Relaxed structures from a DFT study of H at the Σ3 (112)[1-10] symmetric tilt grain boundary in fcc Ir

They can include metastable forms and reference structures, such as a clean host or a free molecule. Learned potentials proposed many of the starting structures, and made any amorphous part.

A periodic cell (HIr128), relaxed in r2SCAN with the first 16 atoms held:
129
Lattice="5.4376 6.6597 0 -5.4376 6.6597 0 0 0 25.5687" pbc="T T T"
Ir -0.68 1.606 0.54
Ir -3.399 8.266 0.54
Ir -0.68 8.266 0.54
Ir 2.039 8.266 0.54
Ir -4.758 6.097 1.374
Ir -2.039 6.097 1.374
Ir 0.68 6.098 1.374
Ir 3.399 6.097 1.374
Ir -2.039 2.767 24.195
Ir 0.68 2.768 24.195
Ir -2.039 9.427 24.195
Ir 0.68 9.427 24.195
Ir -3.399 4.936 25.029
Ir -0.68 4.936 25.029
Ir 2.039 4.936 25.029
Ir -0.68 11.596 25.029
Ir -0.68 3.86 2.008
Ir 2.038 3.86 2.008
Ir -0.68 10.52 2.007
Ir 2.039 10.52 2.007
Ir 0.682 1.663 2.839
Ir -2.037 8.323 2.838
Ir 0.682 8.322 2.838
Ir 3.401 8.322 2.838
Ir -3.4 6.095 3.696
Ir -0.681 6.094 3.696
Ir 2.038 6.094 3.696
Ir 4.757 6.094 3.696
Ir -2.041 3.877 4.39
Ir 0.679 3.877 4.39
Ir -2.039 10.537 4.39
Ir 0.679 10.537 4.387
Ir -0.681 1.666 5.212
Ir -3.4 8.326 5.212
Ir -0.68 8.326 5.211
Ir 2.037 8.326 5.211
Ir -4.76 6.112 6.03
Ir -2.04 6.112 6.03
Ir 0.678 6.113 6.03
Ir 3.397 6.113 6.029
Ir -0.682 3.877 6.741
Ir 2.038 3.878 6.741
Ir -0.681 10.537 6.744
Ir 2.037 10.537 6.744
Ir 0.678 1.664 7.561
Ir -2.04 8.323 7.56
Ir 0.677 8.323 7.561
Ir 3.395 8.323 7.56
Ir -3.4 6.111 8.381
Ir -0.682 6.114 8.384
Ir 2.036 6.114 8.383
Ir 4.755 6.111 8.381
Ir -2.041 3.893 9.077
Ir 0.678 3.895 9.072
Ir -2.041 10.553 9.076
Ir 0.677 10.553 9.078
Ir -0.689 1.664 9.928
Ir -3.401 8.325 9.929
Ir -0.685 8.329 9.937
Ir 2.033 8.329 9.936
Ir -4.762 6.121 10.757
Ir -2.043 6.129 10.771
Ir 0.677 6.134 10.765
Ir 3.396 6.129 10.77
Ir -0.696 3.904 11.379
Ir 2.049 3.902 11.383
Ir -0.682 10.554 11.408
Ir 2.033 10.553 11.407
Ir 0.681 1.684 12.222
Ir -2.044 8.384 12.239
Ir 0.677 8.385 12.24
Ir 3.393 8.381 12.239
H 0.443 3.286 13.195
Ir -2.049 5.059 13.324
Ir 0.677 5.106 13.311
Ir 3.393 5.056 13.325
Ir 0.674 11.715 13.325
Ir -3.393 7.219 14.16
Ir -0.687 7.238 14.163
Ir 2.04 7.237 14.165
Ir 4.745 7.217 14.159
Ir -2.045 2.804 14.802
Ir -2.044 9.464 14.799
Ir 0.677 9.464 14.798
Ir 0.677 2.768 14.862
Ir -3.404 4.998 15.63
Ir -0.69 5.013 15.634
Ir 2.04 5.012 15.636
Ir -0.684 11.657 15.629
Ir -4.76 7.233 16.486
Ir -2.04 7.231 16.487
Ir 0.677 7.232 16.488
Ir 3.395 7.231 16.487
Ir -0.685 2.79 17.198
Ir 2.042 2.79 17.2
Ir -0.682 9.448 17.188
Ir 2.037 9.448 17.189
Ir -2.04 4.998 18.004
Ir 0.678 5.002 18.006
Ir 3.396 4.998 18.004
Ir 0.678 11.659 18.005
Ir -3.401 7.21 18.824
Ir -0.682 7.21 18.826
Ir 2.037 7.21 18.825
Ir 4.757 7.21 18.824
Ir -2.042 2.787 19.541
Ir 0.679 2.788 19.539
Ir -2.037 9.447 19.543
Ir 0.679 9.444 19.539
Ir -3.401 4.998 20.355
Ir -0.682 4.998 20.357
Ir 2.038 4.998 20.357
Ir -0.681 11.658 20.356
Ir -4.759 7.21 21.176
Ir -2.04 7.21 21.176
Ir 0.679 7.21 21.176
Ir 3.398 7.21 21.175
Ir -0.681 2.766 21.874
Ir 2.038 2.766 21.874
Ir -0.68 9.425 21.875
Ir 2.037 9.425 21.875
Ir -2.038 4.994 22.729
Ir 0.68 4.995 22.729
Ir 3.399 4.994 22.729
Ir 0.68 11.655 22.73
Ir -3.4 7.191 23.561
Ir -0.68 7.191 23.561
Ir 2.038 7.191 23.561
Ir 4.758 7.191 23.561

A periodic cell (HIr128), relaxed in r2SCAN with the first 16 atoms held:
129
Lattice="5.4376 6.6597 0 -5.4376 6.6597 0 0 0 25.5687" pbc="T T T"
Ir -0.68 1.606 0.54
Ir -3.399 8.266 0.54
Ir -0.68 8.266 0.54
Ir 2.039 8.266 0.54
Ir -4.758 6.097 1.374
Ir -2.039 6.097 1.374
Ir 0.68 6.098 1.374
Ir 3.399 6.097 1.374
Ir -2.039 2.767 24.195
Ir 0.68 2.768 24.195
Ir -2.039 9.427 24.195
Ir 0.68 9.427 24.195
Ir -3.399 4.936 25.029
Ir -0.68 4.936 25.029
Ir 2.039 4.936 25.029
Ir -0.68 11.596 25.029
Ir -0.68 3.86 2.009
Ir 2.039 3.86 2.009
Ir -0.68 10.52 2.008
Ir 2.039 10.52 2.009
Ir 0.682 1.663 2.839
Ir -2.037 8.322 2.839
Ir 0.682 8.322 2.839
Ir 3.401 8.322 2.839
Ir -3.4 6.094 3.697
Ir -0.681 6.094 3.697
Ir 2.038 6.094 3.697
Ir 4.756 6.094 3.697
Ir -2.04 3.877 4.391
Ir 0.679 3.877 4.391
Ir -2.04 10.536 4.391
Ir 0.678 10.536 4.391
Ir -0.681 1.665 5.213
Ir -3.4 8.325 5.213
Ir -0.681 8.325 5.212
Ir 2.037 8.325 5.213
Ir -4.76 6.111 6.031
Ir -2.041 6.112 6.031
Ir 0.678 6.112 6.031
Ir 3.397 6.111 6.031
Ir -0.682 3.876 6.744
Ir 2.037 3.877 6.745
Ir -0.682 10.535 6.746
Ir 2.037 10.537 6.745
Ir 0.678 1.663 7.562
Ir -2.041 8.322 7.562
Ir 0.677 8.322 7.562
Ir 3.396 8.322 7.562
Ir -3.401 6.111 8.384
Ir -0.682 6.112 8.385
Ir 2.036 6.111 8.384
Ir 4.755 6.11 8.384
Ir -2.042 3.893 9.079
Ir 0.678 3.894 9.079
Ir -2.041 10.553 9.082
Ir 0.677 10.553 9.082
Ir -0.686 1.666 9.932
Ir -3.404 8.327 9.934
Ir -0.686 8.328 9.937
Ir 2.033 8.327 9.934
Ir -4.761 6.124 10.766
Ir -2.042 6.129 10.769
Ir 0.676 6.13 10.769
Ir 3.395 6.124 10.766
Ir -0.684 3.899 11.394
Ir 2.034 3.891 11.406
Ir -0.684 10.551 11.408
Ir 2.037 10.551 11.406
Ir 0.684 1.705 12.228
Ir -2.043 8.385 12.239
Ir 0.676 8.385 12.239
Ir 3.387 8.364 12.228
Ir -2.054 5.08 13.317
Ir 0.684 5.081 13.317
Ir 3.391 5.052 13.325
Ir 0.676 11.711 13.325
H -0.682 3.115 13.798
Ir -3.397 7.221 14.157
Ir -0.683 7.238 14.159
Ir 2.03 7.221 14.157
Ir 4.754 7.202 14.152
Ir -2.074 2.798 14.78
Ir 0.707 2.798 14.78
Ir -2.049 9.462 14.801
Ir 0.683 9.462 14.801
Ir -3.407 5.003 15.633
Ir -0.684 5.025 15.641
Ir 2.038 5.003 15.633
Ir -0.685 11.654 15.629
Ir -4.762 7.232 16.483
Ir -2.042 7.231 16.487
Ir 0.678 7.231 16.487
Ir 3.398 7.232 16.483
Ir -0.682 2.789 17.195
Ir 2.038 2.787 17.197
Ir -0.682 9.446 17.185
Ir 2.036 9.447 17.197
Ir -2.042 4.999 18.003
Ir 0.678 4.999 18.003
Ir 3.397 4.999 18.003
Ir 0.677 11.658 18.003
Ir -3.402 7.211 18.823
Ir -0.682 7.211 18.825
Ir 2.038 7.211 18.823
Ir 4.756 7.21 18.822
Ir -2.041 2.788 19.536
Ir 0.678 2.788 19.536
Ir -2.038 9.446 19.541
Ir 0.676 9.446 19.541
Ir -3.401 4.998 20.356
Ir -0.682 4.998 20.356
Ir 2.037 4.998 20.356
Ir -0.682 11.66 20.356
Ir -4.759 7.21 21.175
Ir -2.04 7.209 21.175
Ir 0.678 7.209 21.175
Ir 3.397 7.209 21.175
Ir -0.681 2.766 21.874
Ir 2.037 2.765 21.873
Ir -0.681 9.425 21.871
Ir 2.039 9.425 21.873
Ir -2.039 4.994 22.729
Ir 0.68 4.995 22.729
Ir 3.399 4.994 22.73
Ir 0.68 11.654 22.73
Ir -3.399 7.192 23.56
Ir -0.68 7.191 23.561
Ir 2.038 7.192 23.56
Ir 4.757 7.191 23.56

A periodic cell (HIr128), relaxed in r2SCAN with the first 16 atoms held:
129
Lattice="5.4376 6.6597 0 -5.4376 6.6597 0 0 0 25.5687" pbc="T T T"
Ir -0.68 1.606 0.54
Ir -3.399 8.266 0.54
Ir -0.68 8.266 0.54
Ir 2.039 8.266 0.54
Ir -4.758 6.097 1.374
Ir -2.039 6.097 1.374
Ir 0.68 6.098 1.374
Ir 3.399 6.097 1.374
Ir -2.039 2.767 24.195
Ir 0.68 2.768 24.195
Ir -2.039 9.427 24.195
Ir 0.68 9.427 24.195
Ir -3.399 4.936 25.029
Ir -0.68 4.936 25.029
Ir 2.039 4.936 25.029
Ir -0.68 11.596 25.029
Ir -0.68 3.861 2.008
Ir 2.038 3.861 2.008
Ir -0.68 10.52 2.008
Ir 2.038 10.52 2.008
Ir 0.682 1.663 2.839
Ir -2.037 8.323 2.839
Ir 0.682 8.323 2.839
Ir 3.401 8.323 2.839
Ir -3.4 6.095 3.695
Ir -0.681 6.095 3.696
Ir 2.038 6.095 3.697
Ir 4.756 6.095 3.696
Ir -2.04 3.878 4.389
Ir 0.679 3.878 4.39
Ir -2.041 10.538 4.39
Ir 0.678 10.538 4.389
Ir -0.681 1.667 5.213
Ir -3.4 8.327 5.213
Ir -0.681 8.327 5.213
Ir 2.038 8.326 5.213
Ir -4.76 6.113 6.03
Ir -2.041 6.113 6.03
Ir 0.677 6.114 6.031
Ir 3.397 6.114 6.031
Ir -0.683 3.878 6.743
Ir 2.037 3.879 6.745
Ir -0.681 10.538 6.743
Ir 2.037 10.538 6.741
Ir 0.677 1.665 7.561
Ir -2.042 8.325 7.561
Ir 0.678 8.326 7.563
Ir 3.395 8.326 7.563
Ir -3.401 6.114 8.384
Ir -0.683 6.115 8.381
Ir 2.036 6.116 8.383
Ir 4.755 6.115 8.381
Ir -2.043 3.897 9.078
Ir 0.676 3.896 9.076
Ir -2.04 10.556 9.077
Ir 0.679 10.557 9.078
Ir -0.685 1.668 9.934
Ir -3.405 8.325 9.936
Ir -0.687 8.328 9.934
Ir 2.033 8.332 9.941
Ir -4.761 6.132 10.77
Ir -2.043 6.132 10.771
Ir 0.669 6.127 10.757
Ir 3.402 6.127 10.757
Ir -0.69 3.89 11.396
Ir 2.035 3.882 11.393
Ir -0.678 10.55 11.396
Ir 2.035 10.56 11.405
Ir 0.677 1.726 12.24
Ir -2.045 8.385 12.24
Ir 0.665 8.401 12.238
Ir 3.405 8.401 12.238
H 2.032 6.113 12.827
Ir 0.634 5.029 13.321
Ir 3.434 5.029 13.321
Ir -2.044 5.054 13.326
Ir 0.674 11.713 13.326
Ir -3.402 7.224 14.157
Ir -0.689 7.23 14.164
Ir 4.76 7.23 14.164
Ir 2.036 7.278 14.184
Ir -2.039 2.804 14.8
Ir 0.678 2.798 14.802
Ir -2.043 9.457 14.803
Ir 0.673 9.464 14.8
Ir -3.403 5.002 15.631
Ir -0.684 5.003 15.634
Ir 2.035 4.995 15.645
Ir -0.685 11.663 15.634
Ir -4.76 7.228 16.488
Ir -2.042 7.228 16.488
Ir 0.674 7.229 16.493
Ir 3.399 7.229 16.493
Ir -0.682 2.786 17.188
Ir 2.037 2.785 17.185
Ir -0.682 9.446 17.188
Ir 2.037 9.447 17.189
Ir -2.043 4.997 18.006
Ir 0.676 4.999 18.004
Ir 3.398 4.999 18.004
Ir 0.679 11.657 18.006
Ir -3.401 7.209 18.825
Ir -0.685 7.21 18.828
Ir 2.037 7.21 18.826
Ir 4.758 7.21 18.828
Ir -2.041 2.785 19.537
Ir 0.679 2.786 19.537
Ir -2.041 9.445 19.537
Ir 0.678 9.445 19.537
Ir -3.401 4.996 20.359
Ir -0.682 4.997 20.356
Ir 2.037 4.998 20.356
Ir -0.682 11.657 20.356
Ir -4.759 7.209 21.177
Ir -2.041 7.209 21.177
Ir 0.678 7.209 21.177
Ir 3.397 7.209 21.177
Ir -0.681 2.765 21.873
Ir 2.038 2.765 21.873
Ir -0.681 9.425 21.873
Ir 2.038 9.424 21.874
Ir -2.039 4.994 22.73
Ir 0.68 4.994 22.729
Ir 3.399 4.994 22.729
Ir 0.68 11.654 22.73
Ir -3.399 7.191 23.562
Ir -0.68 7.191 23.562
Ir 2.038 7.191 23.562
Ir 4.757 7.191 23.562

A periodic cell (HIr128), relaxed in r2SCAN with the first 16 atoms held:
129
Lattice="5.4376 6.6597 0 -5.4376 6.6597 0 0 0 25.5687" pbc="T T T"
Ir -0.68 1.606 0.54
Ir -3.399 8.266 0.54
Ir -0.68 8.266 0.54
Ir 2.039 8.266 0.54
Ir -4.758 6.097 1.374
Ir -2.039 6.097 1.374
Ir 0.68 6.098 1.374
Ir 3.399 6.097 1.374
Ir -2.039 2.767 24.195
Ir 0.68 2.768 24.195
Ir -2.039 9.427 24.195
Ir 0.68 9.427 24.195
Ir -3.399 4.936 25.029
Ir -0.68 4.936 25.029
Ir 2.039 4.936 25.029
Ir -0.68 11.596 25.029
Ir -0.68 3.861 2.008
Ir 2.039 3.861 2.008
Ir -0.68 10.521 2.008
Ir 2.038 10.521 2.008
Ir 0.682 1.663 2.839
Ir -2.037 8.323 2.839
Ir 0.682 8.323 2.839
Ir 3.401 8.323 2.839
Ir -3.4 6.096 3.696
Ir -0.681 6.096 3.696
Ir 2.038 6.096 3.696
Ir 4.756 6.096 3.697
Ir -2.04 3.879 4.391
Ir 0.678 3.878 4.39
Ir -2.04 10.538 4.391
Ir 0.678 10.538 4.391
Ir -0.681 1.668 5.213
Ir -3.4 8.328 5.213
Ir -0.681 8.328 5.212
Ir 2.038 8.328 5.212
Ir -4.76 6.115 6.031
Ir -2.041 6.115 6.031
Ir 0.678 6.115 6.031
Ir 3.397 6.115 6.031
Ir -0.682 3.88 6.743
Ir 2.037 3.88 6.744
Ir -0.682 10.539 6.745
Ir 2.037 10.54 6.744
Ir 0.677 1.667 7.562
Ir -2.041 8.326 7.56
Ir 0.677 8.326 7.561
Ir 3.396 8.326 7.562
Ir -3.401 6.115 8.384
Ir -0.683 6.116 8.384
Ir 2.036 6.115 8.384
Ir 4.755 6.115 8.384
Ir -2.041 3.899 9.079
Ir 0.676 3.899 9.079
Ir -2.042 10.558 9.079
Ir 0.678 10.558 9.079
Ir -0.686 1.671 9.934
Ir -3.403 8.331 9.933
Ir -0.686 8.332 9.935
Ir 2.032 8.331 9.933
Ir -4.761 6.132 10.767
Ir -2.043 6.135 10.766
Ir 0.677 6.135 10.766
Ir 3.394 6.132 10.767
Ir -0.684 3.896 11.404
Ir 2.034 3.897 11.403
Ir -0.684 10.556 11.402
Ir 2.036 10.556 11.403
Ir 0.681 1.726 12.228
Ir -2.042 8.39 12.235
Ir 0.675 8.39 12.235
Ir 3.389 8.386 12.228
Ir -2.044 5.071 13.313
Ir 0.673 5.071 13.313
Ir 3.394 5.054 13.32
Ir 0.674 11.714 13.32
Ir -3.394 7.223 14.15
Ir 2.027 7.223 14.149
Ir 4.754 7.195 14.117
Ir -0.683 7.234 14.155
Ir -2.095 2.835 14.744
Ir 0.729 2.835 14.743
Ir -2.04 9.46 14.794
Ir 0.673 9.46 14.794
H -0.683 1.938 15.396
Ir -3.401 5 15.624
Ir -0.684 5.011 15.624
Ir 2.032 5 15.624
Ir -0.684 11.65 15.628
Ir -4.745 7.209 16.495
Ir -2.042 7.229 16.483
Ir 0.678 7.229 16.483
Ir 3.38 7.208 16.495
Ir -0.682 2.801 17.232
Ir 2.043 2.785 17.187
Ir -0.682 9.441 17.185
Ir 2.03 9.445 17.187
Ir -2.042 4.999 18.001
Ir 0.679 4.998 18.001
Ir 3.398 4.996 18.002
Ir 0.677 11.656 18.002
Ir -3.4 7.21 18.823
Ir -0.682 7.211 18.823
Ir 2.036 7.21 18.823
Ir 4.756 7.206 18.829
Ir -2.042 2.787 19.538
Ir 0.679 2.787 19.538
Ir -2.04 9.445 19.538
Ir 0.678 9.445 19.538
Ir -3.401 4.997 20.357
Ir -0.682 4.999 20.356
Ir 2.037 4.997 20.357
Ir -0.682 11.655 20.355
Ir -4.758 7.208 21.176
Ir -2.04 7.207 21.176
Ir 0.678 7.207 21.175
Ir 3.396 7.208 21.176
Ir -0.681 2.765 21.875
Ir 2.037 2.764 21.872
Ir -0.681 9.423 21.872
Ir 2.038 9.423 21.872
Ir -2.038 4.994 22.73
Ir 0.68 4.994 22.73
Ir 3.399 4.993 22.729
Ir 0.68 11.653 22.729
Ir -3.399 7.192 23.56
Ir -0.68 7.191 23.564
Ir 2.038 7.192 23.56
Ir 4.757 7.191 23.56

A periodic cell (HIr128), relaxed in r2SCAN with the first 16 atoms held:
129
Lattice="5.4376 6.6597 0 -5.4376 6.6597 0 0 0 25.5687" pbc="T T T"
Ir -0.68 1.606 0.54
Ir -3.399 8.266 0.54
Ir -0.68 8.266 0.54
Ir 2.039 8.266 0.54
Ir -4.758 6.097 1.374
Ir -2.039 6.097 1.374
Ir 0.68 6.098 1.374
Ir 3.399 6.097 1.374
Ir -2.039 2.767 24.195
Ir 0.68 2.768 24.195
Ir -2.039 9.427 24.195
Ir 0.68 9.427 24.195
Ir -3.399 4.936 25.029
Ir -0.68 4.936 25.029
Ir 2.039 4.936 25.029
Ir -0.68 11.596 25.029
Ir -0.68 3.861 2.009
Ir 2.039 3.862 2.009
Ir -0.68 10.521 2.01
Ir 2.038 10.521 2.01
Ir 0.682 1.664 2.838
Ir -2.037 8.324 2.839
Ir 0.682 8.323 2.839
Ir 3.401 8.324 2.839
Ir -3.398 6.097 3.696
Ir -0.681 6.095 3.698
Ir 2.037 6.095 3.698
Ir 4.755 6.097 3.695
Ir -2.04 3.879 4.39
Ir 0.679 3.88 4.391
Ir -2.04 10.538 4.39
Ir 0.679 10.538 4.393
Ir -0.684 1.67 5.21
Ir -3.397 8.329 5.21
Ir -0.68 8.328 5.213
Ir 2.037 8.328 5.213
Ir -4.76 6.112 6.021
Ir -2.039 6.117 6.029
Ir 0.678 6.116 6.033
Ir 3.395 6.116 6.029
Ir -0.683 3.883 6.747
Ir 2.038 3.882 6.746
Ir -0.68 10.54 6.747
Ir 2.035 10.54 6.747
Ir 0.678 1.698 7.529
Ir -2.033 8.33 7.563
Ir 0.677 8.324 7.568
Ir 3.387 8.33 7.563
Ir -3.369 6.089 8.373
Ir -0.68 6.118 8.391
Ir 2.035 6.118 8.392
Ir 4.723 6.088 8.372
Ir -2.04 3.895 9.089
Ir 0.677 3.907 9.088
H -4.764 7.185 9.061
Ir 0.677 10.548 9.09
Ir -2.043 10.554 9.089
Ir -0.684 8.328 9.948
Ir 2.032 8.328 9.948
Ir -0.711 1.693 9.963
Ir -3.379 8.353 9.963
Ir -4.761 6.11 10.838
Ir -2.038 6.13 10.786
Ir 0.676 6.132 10.779
Ir 3.39 6.13 10.786
Ir -0.684 3.898 11.416
Ir 2.036 3.899 11.416
Ir -0.682 10.554 11.417
Ir 2.033 10.554 11.417
Ir 0.676 1.735 12.258
Ir -2.042 8.384 12.253
Ir 0.676 8.385 12.251
Ir 3.394 8.384 12.253
Ir -2.043 5.052 13.333
Ir 0.675 5.054 13.333
Ir 3.393 5.052 13.333
Ir 0.675 11.709 13.343
Ir -3.403 7.221 14.166
Ir -0.683 7.222 14.164
Ir 2.034 7.222 14.164
Ir 4.755 7.221 14.166
Ir -2.042 2.798 14.801
Ir 0.676 2.798 14.803
Ir -2.042 9.457 14.801
Ir 0.676 9.456 14.804
Ir -3.403 4.995 15.634
Ir -0.685 4.997 15.633
Ir 2.034 4.997 15.633
Ir -0.686 11.655 15.635
Ir -4.761 7.225 16.489
Ir -2.042 7.225 16.488
Ir 0.677 7.225 16.489
Ir 3.396 7.225 16.488
Ir -0.682 2.781 17.186
Ir 2.037 2.781 17.186
Ir -0.683 9.441 17.187
Ir 2.037 9.441 17.187
Ir -2.041 4.993 18.006
Ir 0.678 4.993 18.006
Ir 3.396 4.993 18.006
Ir 0.678 11.653 18.006
Ir -3.401 7.206 18.825
Ir -0.682 7.206 18.825
Ir 2.037 7.206 18.825
Ir 4.755 7.206 18.825
Ir -2.041 2.783 19.538
Ir 0.678 2.783 19.537
Ir -2.041 9.442 19.538
Ir 0.678 9.442 19.537
Ir -3.401 4.995 20.357
Ir -0.682 4.995 20.357
Ir 2.037 4.995 20.357
Ir -0.682 11.655 20.357
Ir -4.759 7.207 21.176
Ir -2.041 7.207 21.176
Ir 0.678 7.207 21.176
Ir 3.397 7.207 21.176
Ir -0.681 2.763 21.874
Ir 2.038 2.763 21.873
Ir -0.681 9.423 21.873
Ir 2.038 9.423 21.873
Ir -2.039 4.993 22.73
Ir 0.68 4.993 22.73
Ir 3.399 4.993 22.73
Ir 0.68 11.652 22.73
Ir -3.399 7.191 23.561
Ir -0.68 7.191 23.561
Ir 2.038 7.191 23.561
Ir 4.757 7.191 23.562

A periodic cell (HIr128), relaxed in r2SCAN with the first 16 atoms held:
129
Lattice="5.4376 6.6597 0 -5.4376 6.6597 0 0 0 25.5687" pbc="T T T"
Ir -0.68 1.606 0.54
Ir -3.399 8.266 0.54
Ir -0.68 8.266 0.54
Ir 2.039 8.266 0.54
Ir -4.758 6.097 1.374
Ir -2.039 6.097 1.374
Ir 0.68 6.098 1.374
Ir 3.399 6.097 1.374
Ir -2.039 2.767 24.195
Ir 0.68 2.768 24.195
Ir -2.039 9.427 24.195
Ir 0.68 9.427 24.195
Ir -3.399 4.936 25.029
Ir -0.68 4.936 25.029
Ir 2.039 4.936 25.029
Ir -0.68 11.596 25.029
Ir -0.681 3.861 2.009
Ir 2.039 3.862 2.008
Ir -0.679 10.521 2.009
Ir 2.039 10.52 2.009
Ir 0.681 1.664 2.838
Ir -2.036 8.324 2.838
Ir 0.682 8.323 2.839
Ir 3.401 8.323 2.839
Ir -3.4 6.095 3.697
Ir -0.681 6.097 3.696
Ir 2.038 6.098 3.696
Ir 4.757 6.097 3.696
Ir -2.041 3.879 4.391
Ir 0.677 3.881 4.389
Ir -2.039 10.54 4.389
Ir 0.679 10.539 4.391
Ir -0.682 1.669 5.212
Ir -3.4 8.328 5.204
Ir -0.679 8.329 5.212
Ir 2.038 8.329 5.213
Ir -4.757 6.114 6.032
Ir -2.043 6.114 6.032
Ir 0.677 6.118 6.033
Ir 3.398 6.118 6.033
Ir -0.689 3.883 6.743
Ir 2.037 3.906 6.717
Ir -0.675 10.543 6.743
Ir 2.037 10.539 6.749
Ir 0.648 1.647 7.55
Ir -2.013 8.307 7.55
Ir 0.68 8.329 7.568
Ir 3.394 8.329 7.569
H 2.037 2.712 8.435
Ir -3.401 6.105 8.391
Ir -0.684 6.117 8.391
Ir 2.037 6.127 8.389
Ir 4.757 6.118 8.391
Ir -2.043 3.896 9.089
Ir 0.648 3.925 9.102
Ir -2.013 10.585 9.102
Ir 0.679 10.556 9.089
Ir 2.033 8.33 9.949
Ir -0.696 1.667 9.954
Ir -3.405 8.294 9.991
Ir -0.676 8.327 9.953
Ir -4.763 6.127 10.784
Ir -2.041 6.127 10.783
Ir 0.677 6.128 10.78
Ir 3.394 6.129 10.78
Ir -0.685 3.893 11.421
Ir 2.035 3.894 11.427
Ir -0.682 10.553 11.421
Ir 2.035 10.553 11.418
Ir 0.671 1.724 12.256
Ir -2.039 8.383 12.256
Ir 0.677 8.387 12.252
Ir 3.393 8.387 12.252
Ir -2.044 5.053 13.333
Ir 0.674 5.054 13.334
Ir 3.394 5.054 13.334
Ir 0.675 11.713 13.333
Ir -3.402 7.222 14.166
Ir -0.682 7.222 14.165
Ir 2.035 7.222 14.164
Ir 4.753 7.222 14.165
Ir -2.043 2.799 14.801
Ir 0.676 2.799 14.8
Ir -2.042 9.458 14.8
Ir 0.677 9.459 14.8
Ir -3.403 4.997 15.632
Ir -0.685 4.997 15.633
Ir 2.034 4.997 15.633
Ir -0.684 11.656 15.633
Ir -4.76 7.226 16.488
Ir -2.042 7.226 16.488
Ir 0.677 7.226 16.488
Ir 3.396 7.226 16.488
Ir -0.682 2.782 17.186
Ir 2.036 2.782 17.185
Ir -0.682 9.442 17.186
Ir 2.036 9.442 17.186
Ir -2.041 4.994 18.005
Ir 0.678 4.994 18.006
Ir 3.396 4.994 18.006
Ir 0.677 11.654 18.005
Ir -3.401 7.206 18.825
Ir -0.682 7.206 18.825
Ir 2.037 7.206 18.825
Ir 4.755 7.206 18.825
Ir -2.041 2.783 19.537
Ir 0.678 2.783 19.537
Ir -2.041 9.443 19.537
Ir 0.678 9.443 19.537
Ir -3.401 4.995 20.356
Ir -0.682 4.995 20.356
Ir 2.037 4.995 20.356
Ir -0.682 11.655 20.356
Ir -4.759 7.207 21.176
Ir -2.041 7.207 21.176
Ir 0.678 7.207 21.176
Ir 3.397 7.207 21.176
Ir -0.681 2.764 21.873
Ir 2.038 2.764 21.873
Ir -0.681 9.423 21.873
Ir 2.038 9.423 21.873
Ir -2.039 4.993 22.729
Ir 0.68 4.993 22.729
Ir 3.399 4.993 22.729
Ir 0.68 11.653 22.729
Ir -3.399 7.191 23.561
Ir -0.68 7.191 23.561
Ir 2.038 7.191 23.561
Ir 4.757 7.191 23.561
